Relaxed crystal structures

V3O7 (C2/m), relaxed in r2SCAN:
{"group": "C2/m", "cell": {"a": 10.76, "b": 3.555, "c": 14.24, "beta": 77.74}, "sites": [["V", "4i", 0.1098, 0, 0.0373], ["V", "4i", 0.4002, 0, 0.3701], ["V", "4i", 0.121, 0, 0.2806], ["O", "4i", 0.3408, 0, 0.9796], ["O", "4i", 0.9541, 0, 0.085], ["O", "4i", 0.5843, 0, 0.3145], ["O", "4i", 0.2585, 0, 0.3254], ["O", "4i", 0.9397, 0, 0.3312], ["O", "4i", 0.16, 0, 0.1625], ["O", "4i", 0.3671, 0, 0.4829]]}

V5O11 (C2), relaxed in r2SCAN:
{"group": "C2", "cell": {"a": 21.443, "b": 3.685, "c": 5.188, "beta": 93.79}, "sites": [["V", "2a", 0, 0, 0], ["V", "4c", 0.1089, 0.9319, 0.5434], ["V", "4c", 0.2082, 0.4335, 0.345], ["O", "2a", 0, 0.4414, 0], ["O", "4c", 0.0492, 0.9366, 0.3274], ["O", "4c", 0.0792, 0.9361, 0.8276], ["O", "4c", 0.1299, 0.4333, 0.5043], ["O", "4c", 0.198, 0.4334, 0.0406], ["O", "4c", 0.2047, 0.9335, 0.4846]]}

VO (P-62m), relaxed in r2SCAN:
{"group": "P-62m", "cell": {"a": 4.982, "c": 2.873}, "sites": [["V", "1a", 0, 0, 0], ["V", "2d", "1/3", "2/3", 0.5], ["O", "3f", 0.3864, 0, 0]]}

VO (P-62m), relaxed in HSE06:
{"group": "P-62m", "cell": {"a": 5.028, "c": 2.896}, "sites": [["V", "1a", 0, 0, 0], ["V", "2d", "1/3", "2/3", 0.5], ["O", "3f", 0.3826, 0, 0]]}

V6O13 (Cm), relaxed in r2SCAN:
{"group": "Cm", "cell": {"a": 11.773, "b": 3.646, "c": 10.525, "beta": 98.56}, "sites": [["V", "2a", 0.1486, 0, 0.9906], ["V", "2a", 0.8531, 0, 0.9967], ["V", "2a", 0.055, 0, 0.2613], ["V", "2a", 0.3491, 0, 0.25], ["V", "2a", 0.1056, 0, 0.6481], ["V", "2a", 0.8128, 0, 0.6591], ["O", "2a", 0.0069, 0, 0.0124], ["O", "2a", 0.3262, 0, 0.0178], ["O", "2a", 0.683, 0, 0.9953], ["O", "2a", 0.1868, 0, 0.1933], ["O", "2a", 0.5146, 0, 0.2312], ["O", "2a", 0.8748, 0, 0.2027], ["O", "2a", 0.0895, 0, 0.4132], ["O", "2a", 0.351, 0, 0.399], ["O", "2a", 0.1217, 0, 0.8093], ["O", "2a", 0.8386, 0, 0.8198], ["O", "2a", 0.9513, 0, 0.6152], ["O", "2a", 0.274, 0, 0.6302], ["O", "2a", 0.64, 0, 0.619]]}

V6O13 (C2/m), relaxed in r2SCAN:
{"group": "C2/m", "cell": {"a": 11.496, "b": 3.645, "c": 12.723, "beta": 122.13}, "sites": [["V", "4i", 0.8574, 0, 0.1436], ["V", "4i", 0.1411, 0, 0.1141], ["V", "4i", 0.3213, 0, 0.4504], ["O", "4i", 0.9641, 0, 0.2869], ["O", "4i", 0.6901, 0, 0.8978], ["O", "4i", 0.9589, 0, 0.071], ["O", "4i", 0.674, 0, 0.1235], ["O", "4i", 0.2332, 0, 0.298], ["O", "4i", 0.196, 0, 0.5151], ["O", "2d", 0, 0.5, 0.5]]}
